Relaxed structures: P3112 V6C5(10-12) on F-43m BeS(110)

1 cell of V6C5(10-12) on 5 of BeS(110), with [1-210] along [001]; the film is strained by +2.6% and −4.1% in the plane and +0.6% along its normal. The learned potential PET-MAD placed the film on the substrate, for up to three pairs of terminations. DFT then relaxed up to 6 Å on each side of the interface, with the rest of the substrate held and the rest of the film rigid, and the same atoms of each slab alone.

The interface (55 Be, 60 C, 55 S and 72 V atoms), relaxed in r2SCAN+rVV10:
242
Lattice="0 4.8647 0 -17.1994 0 0 0 0 48" pbc="T T F"
S -15.482 3.59 7.362
S -12.042 3.59 7.362
S -8.602 3.59 7.362
S -5.162 3.59 7.362
S -1.722 3.59 7.362
Be -13.762 4.526 7.854
Be -10.322 4.526 7.854
Be -6.882 4.526 7.854
Be -3.442 4.526 7.854
Be -0.002 4.526 7.854
Be -15.477 2.434 9.112
Be -12.037 2.434 9.112
Be -8.598 2.434 9.112
Be -5.158 2.434 9.112
Be -1.718 2.434 9.112
S -13.758 1.22 9.17
S -10.318 1.22 9.17
S -6.878 1.22 9.17
S -3.438 1.22 9.17
S 0.002 1.22 9.17
S -15.479 3.641 10.868
S -12.039 3.641 10.868
S -8.599 3.641 10.868
S -5.159 3.641 10.868
S -1.72 3.641 10.868
Be -13.759 4.861 10.899
Be -10.319 4.861 10.899
Be -6.879 4.861 10.899
Be -3.439 4.861 10.899
Be 0.001 4.861 10.899
S -13.759 1.216 12.592
S -10.32 1.216 12.592
S -6.88 1.216 12.592
S -3.44 1.216 12.592
S 0 1.216 12.592
Be -15.479 2.432 12.592
Be -12.04 2.432 12.592
Be -8.6 2.432 12.592
Be -5.16 2.432 12.592
Be -1.72 2.432 12.592
Be -13.759 0 14.312
Be -10.32 0 14.312
Be -6.88 0 14.312
Be -3.44 0 14.312
Be 0 0 14.312
S -15.479 3.648 14.312
S -12.04 3.648 14.312
S -8.6 3.648 14.312
S -5.16 3.648 14.312
S -1.72 3.648 14.312
S -13.759 1.216 16.032
S -10.32 1.216 16.032
S -6.88 1.216 16.032
S -3.44 1.216 16.032
S 0 1.216 16.032
Be -15.479 2.432 16.032
Be -12.04 2.432 16.032
Be -8.6 2.432 16.032
Be -5.16 2.432 16.032
Be -1.72 2.432 16.032
Be -13.759 0 17.752
Be -10.32 0 17.752
Be -6.88 0 17.752
Be -3.44 0 17.752
Be 0 0 17.752
S -15.479 3.648 17.752
S -12.04 3.648 17.752
S -8.6 3.648 17.752
S -5.16 3.648 17.752
S -1.72 3.648 17.752
S -13.759 1.216 19.471
S -10.32 1.216 19.471
S -6.88 1.216 19.471
S -3.44 1.216 19.471
S 0 1.216 19.471
Be -15.479 2.432 19.471
Be -12.04 2.432 19.471
Be -8.6 2.432 19.471
Be -5.16 2.432 19.471
Be -1.72 2.432 19.471
S -12.033 3.721 21.134
Be -10.31 0.029 21.198
Be -0.012 0.033 21.232
Be -13.769 0.062 21.21
S -8.605 3.641 21.168
S -5.159 3.596 21.172
S -1.715 3.619 21.238
S -15.489 3.706 21.161
Be -6.883 4.809 21.163
Be -3.426 4.819 21.193
Be -5.192 2.214 22.761
Be -8.572 2.391 22.828
Be -12.001 2.581 22.845
S -6.921 1.072 22.914
S -10.305 1.297 22.923
S -13.731 1.435 22.872
Be -15.492 2.582 22.911
S -3.444 1.057 22.974
S -17.195 1.262 22.979
Be -1.754 2.373 22.963
S -12.002 3.97 24.437
S -5.284 3.26 24.491
S -15.378 3.95 24.493
Be -13.827 0.429 24.637
S -8.683 3.611 24.594
Be -3.593 4.368 24.69
Be -17.113 0.166 24.833
Be -10.19 0.317 24.831
Be -6.847 4.681 24.77
S -1.691 3.445 24.875
V -2.058 0.656 26.141
V -4.959 1.383 26.142
V -10.777 2.777 26.133
V -7.903 2.027 26.236
V -13.605 3.462 26.199
C -9.682 1.185 26.402
C -6.715 0.518 26.458
C -3.847 4.697 26.528
C -12.485 1.928 26.601
C -15.273 2.665 26.695
V -14.191 1.117 27.236
V -8.559 4.488 27.158
V -16.914 1.906 27.336
V -2.834 3.014 27.278
V -5.666 3.849 27.335
V -11.403 0.458 27.385
C -1.698 1.354 27.825
C -16.05 0.377 27.872
C -4.6 2.181 27.85
C -7.515 2.91 27.883
C -10.356 3.641 27.861
C -13.236 4.388 27.887
V -3.524 0.511 28.396
V -6.331 1.365 28.48
V -9.325 2.098 28.498
V -12.092 2.872 28.493
V -15.111 3.733 28.486
V -0.73 4.556 28.6
C -11.13 1.204 29.124
C -16.854 2.854 29.099
C -2.539 3.75 29.123
C -5.396 4.56 29.128
V -1.421 2.131 29.651
V -4.359 3.027 29.712
V -7.217 3.614 29.743
V -12.957 0.306 29.759
V -10.174 4.413 29.827
V -15.918 1.181 29.878
C -0.467 0.437 30.393
C -6.188 2.08 30.357
C -9.053 2.86 30.361
C -11.933 3.649 30.396
C -14.779 4.47 30.377
V -10.899 1.99 30.869
V -16.575 3.621 30.897
V -2.199 4.405 31.035
V -5.299 0.39 31.052
V -8.057 1.306 31.108
V -13.729 2.921 31.148
C -9.848 0.439 31.64
C -12.691 1.258 31.623
C -15.575 2.054 31.633
C -1.242 2.867 31.631
C -4.098 3.695 31.616
C -6.974 4.491 31.629
V -5.909 2.81 32.148
V -14.431 0.504 32.171
V -0.276 1.339 32.219
V -8.653 3.736 32.21
V -11.679 4.598 32.245
V -3.102 2.113 32.363
C -2.016 0.436 32.864
C -4.9 1.253 32.887
C -7.759 2.069 32.895
C -13.496 3.677 32.883
V -3.753 4.557 33.42
V -6.725 0.551 33.51
V -9.573 1.139 33.514
V -15.321 2.758 33.513
V -12.553 1.988 33.599
V -1.092 3.612 33.601
C -11.417 0.434 34.137
C -14.296 1.235 34.143
C -17.145 2.043 34.128
C -8.552 4.482 34.126
C -2.829 2.866 34.154
V -13.272 4.436 34.63
V -1.745 1.186 34.666
V -4.573 1.96 34.803
V -7.66 2.81 34.808
V -16.075 0.491 34.896
V -10.412 3.735 34.866
C -3.6 0.43 35.389
C -6.458 1.253 35.358
C -9.337 2.062 35.393
C -12.209 2.859 35.398
C -15.05 3.69 35.393
C -0.737 4.471 35.388
V -8.27 0.381 35.895
V -16.795 2.917 35.94
V -11.007 1.299 35.967
V -14.04 2.17 36.016
V -2.625 3.771 35.984
V -5.453 4.527 36.102
C -15.845 1.237 36.646
C -4.363 2.859 36.615
C -7.259 3.69 36.631
C -10.115 4.509 36.65
V -6.147 2.114 37.127
V -0.468 0.322 37.218
V -11.898 3.57 37.243
V -3.442 1.177 37.311
V -9.079 2.99 37.267
V -14.911 4.419 37.327
C -5.176 0.421 37.887
C -10.926 2.045 37.885
C -13.764 2.873 37.913
C -16.672 3.646 37.903
C -2.299 4.483 37.901
V -15.617 1.947 38.391
V -4.098 3.55 38.401
V -10.032 0.391 38.532
V -6.913 4.422 38.496
V -12.786 1.307 38.763
V -1.299 2.924 38.768
C -0.205 1.27 39.128
C -5.931 2.894 39.127
C -11.699 4.5 39.136
C -8.81 3.755 39.157
C -14.613 0.421 39.294
C -3.163 2.019 39.295
V -1.915 0.501 39.577
V -5.084 1.304 39.586
V -7.745 2.116 39.598
V -13.366 3.744 39.59
V -16.486 4.559 39.624
V -10.657 2.771 39.654
C -12.433 2.244 40.343
C -6.744 0.551 40.361
C -9.471 1.338 40.372
C -0.943 3.877 40.359
V -8.435 4.753 40.73

The strained slab of P3112 V6C5(10-12) alone (60 C and 72 V atoms), relaxed in r2SCAN+rVV10:
132
Lattice="0 4.8647 0 -17.1994 0 0 0 0 28" pbc="T T F"
V -2.248 0.368 6.724
V -4.971 1.218 6.72
V -10.672 2.825 6.72
V -7.83 2.04 6.785
V -13.553 3.602 6.756
C -6.745 0.459 7.049
C -9.597 1.26 7.03
C -12.451 2.05 7.023
C -3.941 4.432 6.966
C -15.232 2.834 7.127
V -8.548 4.524 7.744
V -14.205 1.276 7.826
V -11.372 0.528 7.893
V -16.904 2.072 7.886
V -2.914 2.899 7.898
V -5.696 3.783 7.86
C -1.676 1.354 8.267
C -16.05 0.499 8.374
C -4.636 2.107 8.437
C -7.506 2.914 8.442
C -10.341 3.729 8.421
C -13.216 4.506 8.416
V -3.544 0.443 8.908
V -6.333 1.339 9.04
V -9.325 2.179 9.046
V -12.099 2.941 9
V -15.088 3.83 8.999
V -0.726 4.616 9.104
C -16.837 2.92 9.617
C -11.138 1.268 9.656
C -2.542 3.725 9.661
C -5.401 4.54 9.667
V -1.403 2.145 10.155
V -12.949 0.361 10.291
V -4.383 3.018 10.266
V -7.223 3.616 10.291
V -15.9 1.234 10.399
V -10.179 4.461 10.36
C -0.458 0.472 10.911
C -6.195 2.088 10.907
C -9.061 2.897 10.916
C -11.932 3.696 10.922
C -14.775 4.515 10.905
V -10.9 2.032 11.405
V -16.572 3.664 11.413
V -5.298 0.41 11.596
V -2.2 4.428 11.562
V -8.062 1.337 11.657
V -13.727 2.961 11.678
C -9.847 0.474 12.176
C -12.69 1.293 12.159
C -15.573 2.088 12.169
C -1.241 2.902 12.167
C -4.097 3.73 12.151
C -6.973 4.526 12.165
V -14.43 0.538 12.707
V -5.908 2.845 12.684
V -8.652 3.771 12.745
V -0.275 1.374 12.755
V -11.678 4.632 12.78
V -3.1 2.148 12.899
C -2.015 0.471 13.4
C -4.899 1.288 13.423
C -7.758 2.103 13.43
C -13.495 3.712 13.418
V -6.724 0.586 14.046
V -9.572 1.174 14.05
V -15.32 2.793 14.049
V -3.752 4.592 13.956
V -12.552 2.023 14.134
V -1.091 3.647 14.136
C -11.416 0.469 14.672
C -14.295 1.269 14.678
C -17.143 2.078 14.663
C -2.828 2.9 14.69
C -8.551 4.517 14.662
V -1.744 1.221 15.202
V -13.27 4.47 15.166
V -4.572 1.995 15.339
V -7.659 2.845 15.344
V -16.074 0.525 15.432
V -10.411 3.769 15.402
C -3.598 0.465 15.925
C -6.457 1.287 15.894
C -9.336 2.097 15.928
C -12.208 2.894 15.933
C -15.049 3.725 15.928
C -0.736 4.506 15.924
V -8.268 0.416 16.431
V -11.006 1.334 16.502
V -16.794 2.952 16.475
V -2.624 3.806 16.519
V -14.039 2.205 16.552
V -5.452 4.562 16.638
C -15.844 1.271 17.182
C -4.362 2.894 17.15
C -7.258 3.725 17.167
C -10.114 4.544 17.186
V -6.146 2.149 17.663
V -0.467 0.356 17.753
V -3.441 1.212 17.847
V -9.077 3.025 17.803
V -11.897 3.605 17.779
V -14.91 4.454 17.863
C -5.174 0.456 18.423
C -10.925 2.079 18.421
C -13.763 2.908 18.449
C -16.671 3.681 18.438
C -2.298 4.518 18.436
V -15.616 1.982 18.927
V -4.097 3.585 18.937
V -6.912 4.457 19.031
V -10.031 0.426 19.068
V -12.785 1.342 19.299
V -1.298 2.959 19.304
C -0.204 1.304 19.663
C -5.93 2.929 19.663
C -8.809 3.79 19.692
C -11.698 4.535 19.672
C -14.612 0.456 19.83
C -3.162 2.054 19.831
V -1.914 0.536 20.112
V -5.083 1.339 20.121
V -7.744 2.151 20.134
V -13.365 3.779 20.126
V -10.656 2.805 20.19
V -16.485 4.593 20.16
C -6.743 0.586 20.896
C -9.47 1.373 20.907
C -12.432 2.279 20.879
C -0.942 3.912 20.894
V -8.434 4.788 21.266

The interface (55 Be, 60 C, 55 S and 72 V atoms), relaxed in r2SCAN+rVV10:
242
Lattice="0 4.8647 0 -17.1994 0 0 0 0 46.08" pbc="T T F"
S -15.482 3.59 6.566
S -12.042 3.59 6.566
S -8.602 3.59 6.566
S -5.162 3.59 6.566
S -1.722 3.59 6.566
Be -13.762 4.526 7.057
Be -10.322 4.526 7.057
Be -6.882 4.526 7.057
Be -3.442 4.526 7.057
Be -0.002 4.526 7.057
Be -15.477 2.434 8.316
Be -12.037 2.434 8.316
Be -8.598 2.434 8.316
Be -5.158 2.434 8.316
Be -1.718 2.434 8.316
S -13.758 1.22 8.374
S -10.318 1.22 8.374
S -6.878 1.22 8.374
S -3.438 1.22 8.374
S 0.002 1.22 8.374
S -15.479 3.641 10.072
S -12.039 3.641 10.072
S -8.599 3.641 10.072
S -5.159 3.641 10.072
S -1.72 3.641 10.072
Be -13.759 4.861 10.102
Be -10.319 4.861 10.102
Be -6.879 4.861 10.102
Be -3.439 4.861 10.102
Be 0.001 4.861 10.102
S -13.759 1.216 11.795
S -10.32 1.216 11.795
S -6.88 1.216 11.795
S -3.44 1.216 11.795
S 0 1.216 11.795
Be -15.479 2.432 11.795
Be -12.04 2.432 11.795
Be -8.6 2.432 11.795
Be -5.16 2.432 11.795
Be -1.72 2.432 11.795
Be -13.759 0 13.515
Be -10.32 0 13.515
Be -6.88 0 13.515
Be -3.44 0 13.515
Be 0 0 13.515
S -15.479 3.648 13.515
S -12.04 3.648 13.515
S -8.6 3.648 13.515
S -5.16 3.648 13.515
S -1.72 3.648 13.515
S -13.759 1.216 15.235
S -10.32 1.216 15.235
S -6.88 1.216 15.235
S -3.44 1.216 15.235
S 0 1.216 15.235
Be -15.479 2.432 15.235
Be -12.04 2.432 15.235
Be -8.6 2.432 15.235
Be -5.16 2.432 15.235
Be -1.72 2.432 15.235
Be -13.759 0 16.955
Be -10.32 0 16.955
Be -6.88 0 16.955
Be -3.44 0 16.955
Be 0 0 16.955
S -15.479 3.648 16.955
S -12.04 3.648 16.955
S -8.6 3.648 16.955
S -5.16 3.648 16.955
S -1.72 3.648 16.955
S -13.759 1.216 18.675
S -10.32 1.216 18.675
S -6.88 1.216 18.675
S -3.44 1.216 18.675
S 0 1.216 18.675
Be -15.479 2.432 18.675
Be -12.04 2.432 18.675
Be -8.6 2.432 18.675
Be -5.16 2.432 18.675
Be -1.72 2.432 18.675
S -8.605 3.651 20.322
Be -10.351 4.843 20.344
Be -6.873 4.817 20.348
Be -13.77 0.032 20.414
S -5.163 3.606 20.387
S -1.708 3.643 20.442
S -15.479 3.685 20.417
S -12.046 3.666 20.37
Be -3.428 4.807 20.367
Be -17.176 0.082 20.512
Be -8.641 2.311 21.883
S -10.336 1.194 22.025
S -6.911 1.15 22.087
S -3.46 1.132 22.104
S -13.714 1.316 22.094
Be -5.175 2.323 22.053
Be -1.675 2.319 22.1
Be -12.011 2.481 22.087
Be -15.482 2.513 22.184
S -17.169 1.257 22.271
S -8.668 3.489 23.557
S -5.227 3.522 23.747
Be -6.915 4.601 23.691
Be -3.601 4.734 23.714
Be -10.261 0.049 23.782
Be -13.41 0.245 23.84
S -11.901 3.698 23.832
S -15.184 3.816 23.891
S -2.163 3.318 23.982
V -8.198 1.649 24.984
Be -16.643 3.854 25.206
C -12.911 1.353 25.328
C -1.071 3.165 25.34
C -7.027 0.134 25.402
C -9.851 0.806 25.367
V -11.718 0.112 25.957
V -14.505 0.666 26.141
V -2.961 2.378 26.105
V -5.939 3.264 26.136
V -8.683 4.106 26.055
V -0.269 1.566 26.248
C -4.811 1.667 26.518
C -2.022 0.795 26.575
C -7.728 2.467 26.645
C -13.488 4.005 26.649
C -16.349 4.856 26.625
V -6.592 0.861 27.128
V -0.98 4.036 27.166
V -3.807 0.121 27.341
V -9.557 1.544 27.281
V -12.624 2.358 27.293
V -15.342 3.289 27.403
C -11.4 0.82 27.82
C -8.526 0.03 27.884
C -14.271 1.602 27.898
C -17.15 2.42 27.937
C -2.774 3.274 27.858
C -5.651 4.086 27.862
V -4.51 2.532 28.443
V -13.176 4.805 28.44
V -15.961 0.851 28.513
V -1.769 1.723 28.531
V -7.555 3.355 28.461
V -10.399 4.093 28.593
C -3.582 0.826 29.116
C -9.312 2.436 29.115
C -12.188 3.235 29.128
C -15.044 4.041 29.162
V -11.066 1.661 29.647
V -5.398 4.769 29.748
V -8.38 0.751 29.835
V -14.008 2.509 29.763
V -16.857 3.137 29.771
V -2.618 4 29.84
C -15.843 1.609 30.39
C -1.506 2.433 30.395
C -4.376 3.237 30.385
C -7.218 4.041 30.368
C -10.111 4.851 30.392
V -3.353 1.564 30.874
V -9.026 3.179 30.91
V -11.854 3.953 31.048
V -0.493 0.863 31.11
V -6.156 2.484 31.14
V -14.941 4.803 31.053
C -2.291 0 31.648
C -5.135 0.819 31.631
C -8.018 1.615 31.642
C -10.885 2.428 31.64
C -13.741 3.256 31.624
C -16.617 4.052 31.638
V -6.874 0.065 32.18
V -9.919 0.9 32.227
V -15.552 2.371 32.157
V -1.096 3.297 32.218
V -4.122 4.159 32.253
V -12.744 1.674 32.371
C -14.543 0.814 32.896
C -0.203 1.63 32.903
C -5.94 3.238 32.891
C -11.659 4.862 32.873
V -13.396 4.118 33.429
V -16.368 0.112 33.519
V -2.016 0.7 33.522
V -7.765 2.319 33.522
V -4.996 1.549 33.607
V -10.735 3.173 33.609
C -9.588 1.604 34.136
C -0.996 4.043 34.135
C -3.861 4.86 34.145
C -6.739 0.795 34.151
C -12.472 2.427 34.162
V -5.715 3.996 34.638
V -11.376 0.75 34.663
V -14.218 1.509 34.805
V -0.082 2.375 34.832
V -8.521 0.039 34.882
V -2.851 3.291 34.855
C -16.095 0.799 35.391
C -1.775 1.616 35.389
C -4.654 2.431 35.398
C -7.497 3.246 35.379
C -10.374 4.041 35.393
C -13.248 4.845 35.387
V -9.244 2.477 35.948
V -0.695 4.808 35.914
V -3.481 0.875 35.952
V -6.486 1.713 36.011
V -12.258 3.317 35.979
V -15.102 4.076 36.152
C -8.289 0.796 36.632
C -14.003 2.413 36.62
C -2.578 4.063 36.628
C -16.904 3.191 36.711
V -15.719 1.621 37.195
V -1.557 2.501 37.239
V -4.398 3.146 37.249
V -10.102 4.765 37.235
V -13.052 0.739 37.282
V -7.328 3.995 37.277
C -3.362 1.637 37.908
C -6.218 2.415 37.889
C -9.084 3.211 37.892
C -11.91 4.037 37.866
C -14.863 4.817 37.985
V -8.057 1.531 38.397
V -13.684 3.165 38.401
V -2.514 4.819 38.386
V -5.208 0.769 38.513
V -10.892 2.391 38.506
V -16.642 3.754 38.535
C -1.308 3.38 39.139
C -15.499 2.381 39.179
C -6.987 0.012 39.277
C -9.818 0.831 39.264
C -12.662 1.643 39.28
C -4.13 4.086 39.267
V -11.578 0.072 39.506
V -2.978 2.57 39.55
V -5.892 3.319 39.516
V -14.434 0.926 39.563
V -8.77 4.127 39.557

The strained slab of P3112 V6C5(10-12) alone (60 C and 72 V atoms), relaxed in r2SCAN+rVV10:
132
Lattice="0 4.8647 0 -17.1994 0 0 0 0 28" pbc="T T F"
V -8.204 1.367 6.678
C -9.817 0.581 7.105
C -1.319 2.99 7.147
C -7.106 4.735 7.073
C -12.813 1.488 7.191
V -11.707 0.171 7.789
V -14.441 0.727 7.865
V -0.309 1.528 7.919
V -2.973 2.324 7.864
V -6.023 3.177 7.912
V -8.752 3.97 7.875
C -4.84 1.603 8.215
C -16.315 4.837 8.205
C -7.74 2.337 8.336
C -13.459 4.044 8.323
C -2.023 0.763 8.37
V -0.967 3.95 8.739
V -6.621 0.746 8.822
V -9.502 1.495 9.046
V -12.585 2.402 9.018
V -3.83 0.064 9.097
V -15.345 3.33 9.075
C -11.385 0.836 9.57
C -14.271 1.625 9.611
C -17.139 2.416 9.61
C -2.773 3.236 9.596
C -5.666 4.012 9.598
C -8.516 4.81 9.632
V -15.961 0.866 10.23
V -4.541 2.467 10.181
V -7.539 3.268 10.222
V -13.188 4.818 10.186
V -1.767 1.703 10.26
V -10.401 4.058 10.337
C -3.583 0.781 10.847
C -9.313 2.384 10.857
C -12.195 3.232 10.872
C -15.053 4.049 10.86
V -11.079 1.636 11.392
V -14.019 2.51 11.477
V -16.864 3.122 11.481
V -5.404 4.73 11.481
V -8.381 0.707 11.583
V -2.632 3.966 11.569
C -15.846 1.595 12.104
C -1.505 2.409 12.124
C -4.38 3.204 12.117
C -7.218 4.008 12.1
C -10.116 4.822 12.13
V -3.357 1.536 12.603
V -9.03 3.151 12.639
V -0.497 0.836 12.839
V -11.857 3.925 12.776
V -14.945 4.776 12.781
V -6.16 2.456 12.869
C -5.138 0.791 13.36
C -8.022 1.587 13.37
C -10.889 2.401 13.369
C -13.745 3.228 13.353
C -16.621 4.024 13.366
C -2.295 4.837 13.377
V -6.878 0.037 13.909
V -15.556 2.343 13.885
V -1.1 3.269 13.947
V -9.923 0.872 13.956
V -4.126 4.131 13.982
V -12.748 1.646 14.1
C -14.547 0.786 14.624
C -0.207 1.602 14.632
C -5.944 3.21 14.62
C -11.663 4.834 14.601
V -16.372 0.084 15.247
V -13.4 4.09 15.157
V -2.02 0.672 15.251
V -5 1.521 15.336
V -7.769 2.291 15.25
V -10.739 3.145 15.338
C -6.743 0.768 15.88
C -9.592 1.577 15.865
C -12.476 2.399 15.891
C -1 4.015 15.863
C -3.865 4.832 15.874
V -11.38 0.723 16.391
V -5.719 3.969 16.367
V -14.222 1.481 16.534
V -8.525 0.012 16.61
V -0.086 2.348 16.561
V -2.855 3.264 16.584
C -16.099 0.771 17.12
C -1.779 1.588 17.118
C -4.658 2.403 17.127
C -7.501 3.218 17.108
C -10.378 4.013 17.122
C -13.252 4.817 17.116
V -0.699 4.78 17.642
V -3.485 0.848 17.68
V -6.49 1.685 17.739
V -9.248 2.449 17.677
V -12.262 3.289 17.708
V -15.106 4.048 17.881
C -14.007 2.385 18.349
C -8.293 0.769 18.361
C -16.908 3.163 18.44
C -2.582 4.035 18.356
V -15.723 1.593 18.924
V -13.056 0.711 19.011
V -1.561 2.474 18.968
V -4.402 3.119 18.977
V -7.332 3.967 19.006
V -10.106 4.737 18.964
C -3.366 1.609 19.637
C -6.222 2.387 19.617
C -9.088 3.184 19.621
C -11.914 4.009 19.595
C -14.866 4.79 19.714
V -8.061 1.504 20.126
V -13.688 3.138 20.13
V -2.518 4.792 20.115
V -5.212 0.742 20.242
V -10.896 2.363 20.235
V -16.645 3.726 20.264
C -15.503 2.353 20.908
C -1.312 3.352 20.868
C -9.822 0.804 20.993
C -12.665 1.616 21.009
C -4.134 4.059 20.996
C -6.991 4.848 21.006
V -11.582 0.044 21.235
V -5.896 3.291 21.244
V -14.438 0.898 21.292
V -2.982 2.543 21.279
V -8.773 4.099 21.286

The interface (55 Be, 60 C, 55 S and 72 V atoms), relaxed in r2SCAN+rVV10:
242
Lattice="0 4.8647 0 -17.1994 0 0 0 0 46.08" pbc="T T F"
S -15.482 3.59 6.68
S -12.042 3.59 6.68
S -8.602 3.59 6.68
S -5.162 3.59 6.68
S -1.722 3.59 6.68
Be -13.762 4.526 7.172
Be -10.322 4.526 7.172
Be -6.882 4.526 7.172
Be -3.442 4.526 7.172
Be -0.002 4.526 7.172
Be -15.477 2.434 8.431
Be -12.037 2.434 8.431
Be -8.598 2.434 8.431
Be -5.158 2.434 8.431
Be -1.718 2.434 8.431
S -13.758 1.22 8.488
S -10.318 1.22 8.488
S -6.878 1.22 8.488
S -3.438 1.22 8.488
S 0.002 1.22 8.488
S -15.479 3.641 10.186
S -12.039 3.641 10.186
S -8.599 3.641 10.186
S -5.159 3.641 10.186
S -1.72 3.641 10.186
Be -13.759 4.861 10.217
Be -10.319 4.861 10.217
Be -6.879 4.861 10.217
Be -3.439 4.861 10.217
Be 0.001 4.861 10.217
S -13.759 1.216 11.91
S -10.32 1.216 11.91
S -6.88 1.216 11.91
S -3.44 1.216 11.91
S 0 1.216 11.91
Be -15.479 2.432 11.91
Be -12.04 2.432 11.91
Be -8.6 2.432 11.91
Be -5.16 2.432 11.91
Be -1.72 2.432 11.91
Be -13.759 0 13.63
Be -10.32 0 13.63
Be -6.88 0 13.63
Be -3.44 0 13.63
Be 0 0 13.63
S -15.479 3.648 13.63
S -12.04 3.648 13.63
S -8.6 3.648 13.63
S -5.16 3.648 13.63
S -1.72 3.648 13.63
S -13.759 1.216 15.35
S -10.32 1.216 15.35
S -6.88 1.216 15.35
S -3.44 1.216 15.35
S 0 1.216 15.35
Be -15.479 2.432 15.35
Be -12.04 2.432 15.35
Be -8.6 2.432 15.35
Be -5.16 2.432 15.35
Be -1.72 2.432 15.35
Be -13.759 0 17.07
Be -10.32 0 17.07
Be -6.88 0 17.07
Be -3.44 0 17.07
Be 0 0 17.07
S -15.479 3.648 17.07
S -12.04 3.648 17.07
S -8.6 3.648 17.07
S -5.16 3.648 17.07
S -1.72 3.648 17.07
S -13.759 1.216 18.79
S -10.32 1.216 18.79
S -6.88 1.216 18.79
S -3.44 1.216 18.79
S 0 1.216 18.79
Be -15.479 2.432 18.79
Be -12.04 2.432 18.79
Be -8.6 2.432 18.79
Be -5.16 2.432 18.79
Be -1.72 2.432 18.79
Be -0.012 0.005 20.462
S -5.177 3.645 20.508
S -15.477 3.683 20.451
S -12.019 3.652 20.532
S -1.737 3.676 20.453
Be -13.745 4.864 20.501
Be -6.893 4.853 20.534
Be -3.457 4.861 20.481
Be -10.301 0.031 20.602
S -8.599 3.629 20.572
S -0.032 1.285 22.091
Be -15.515 2.438 22.106
Be -1.744 2.442 22.121
S -3.457 1.241 22.158
S -13.783 1.288 22.196
Be -11.972 2.366 22.21
Be -5.165 2.414 22.197
S -6.862 1.153 22.313
Be -8.609 2.357 22.286
S -10.299 1.169 22.408
Be -0.034 0.065 23.738
S -15.587 3.712 23.72
Be -13.982 0.028 23.794
S -1.7 3.67 23.783
Be -3.142 0.198 23.922
S -12.347 3.7 23.877
S -5.07 3.649 23.953
Be -6.774 4.78 24.068
S -8.316 3.321 24.185
Be -9.665 4.691 24.949
C -11.239 3.946 25.223
C -5.45 2.568 25.299
C -17.01 0.71 25.363
C -2.834 1.174 25.367
V -1.421 4.788 25.9
V -4.558 1.028 25.98
V -7.309 1.68 25.97
V -10.242 2.398 26.088
V -12.988 3.139 26.072
V -15.953 3.906 26.105
C -6.346 0.043 26.409
C -9.14 0.806 26.37
C -12.007 1.596 26.51
C -14.813 2.371 26.473
C -0.493 3.153 26.55
V -16.637 1.519 26.991
V -10.99 4.845 26.997
V -2.258 2.277 27.152
V -5.419 3.283 27.232
V -13.79 0.875 27.262
V -8.15 4.194 27.252
C -1.3 0.777 27.78
C -4.209 1.692 27.754
C -7.082 2.471 27.751
C -9.942 3.255 27.797
C -12.758 4.061 27.799
C -15.643 4.821 27.806
V -6.019 0.808 28.339
V -8.756 1.702 28.366
V -11.738 2.527 28.433
V -14.492 3.297 28.379
V -0.341 4.129 28.415
V -3.215 0.05 28.517
C -7.85 0.028 29.04
C -13.566 1.61 29.033
C -2.102 3.235 29
C -4.995 4.106 29.051
V -3.85 2.493 29.549
V -15.387 0.698 29.658
V -1.168 1.559 29.747
V -6.811 3.356 29.654
V -9.642 3.962 29.659
V -12.606 4.805 29.746
C -2.907 0.807 30.293
C -8.633 2.432 30.269
C -11.484 3.244 30.297
C -14.361 4.045 30.299
C -0.012 4.853 30.284
V -13.342 2.378 30.777
V -1.815 3.993 30.813
V -7.73 0.752 30.955
V -10.482 1.677 31.013
V -16.145 3.298 31.043
V -4.643 4.767 30.95
C -9.407 0.001 31.54
C -15.123 1.633 31.534
C -0.808 2.428 31.544
C -3.675 3.242 31.542
C -6.53 4.07 31.527
C -12.28 0.814 31.551
V -16.863 0.878 32.082
V -2.708 1.714 32.13
V -8.341 3.185 32.059
V -11.085 4.111 32.121
V -14.111 0.108 32.156
V -5.534 2.488 32.274
C -4.449 0.811 32.775
C -7.332 1.628 32.798
C -10.192 2.443 32.805
C -15.929 4.052 32.793
V -6.186 0.067 33.331
V -9.158 0.925 33.421
V -12.005 1.514 33.425
V -0.554 3.133 33.424
V -14.985 2.363 33.509
V -3.525 3.987 33.512
C -13.85 0.809 34.048
C -2.378 2.418 34.038
C -10.985 4.857 34.037
C -16.728 1.609 34.054
C -5.261 3.24 34.065
V -15.704 4.81 34.541
V -4.177 1.561 34.577
V -7.002 2.335 34.708
V -10.077 3.193 34.709
V -1.312 0.851 34.791
V -12.846 4.106 34.779
C -6.035 0.801 35.289
C -8.887 1.627 35.274
C -11.765 2.431 35.286
C -14.639 3.237 35.309
C -0.286 4.057 35.289
C -3.168 4.851 35.303
V -10.698 0.758 35.806
V -13.455 1.672 35.879
V -16.47 2.525 35.919
V -2.037 3.286 35.857
V -5.057 4.131 35.896
V -7.879 0.033 36.024
C -1.082 1.602 36.545
C -6.808 3.233 36.527
C -9.684 4.062 36.541
C -12.541 0 36.551
V -2.907 0.704 37.148
V -8.59 2.46 37.071
V -11.493 3.28 37.145
V -5.854 1.562 37.181
V -14.356 3.945 37.161
V -0.12 4.795 37.192
C -7.623 0.784 37.815
C -13.338 2.409 37.801
C -16.196 3.216 37.798
C -1.888 4.014 37.808
C -4.736 4.84 37.787
V -0.852 2.333 38.307
V -6.554 3.953 38.325
V -12.395 0.739 38.352
V -15.178 1.567 38.425
V -3.71 3.195 38.417
V -9.427 4.752 38.368
C -14.079 0.005 39.188
C -16.969 0.812 39.191
C -2.629 1.638 39.177
C -5.517 2.433 39.191
C -8.41 3.234 39.15
C -11.207 4.115 39.163
V -10.225 2.394 39.292
V -4.404 0.888 39.414
V -7.331 1.697 39.441
V -12.956 3.296 39.448
V -15.853 4.123 39.42
V -1.565 0.077 39.464
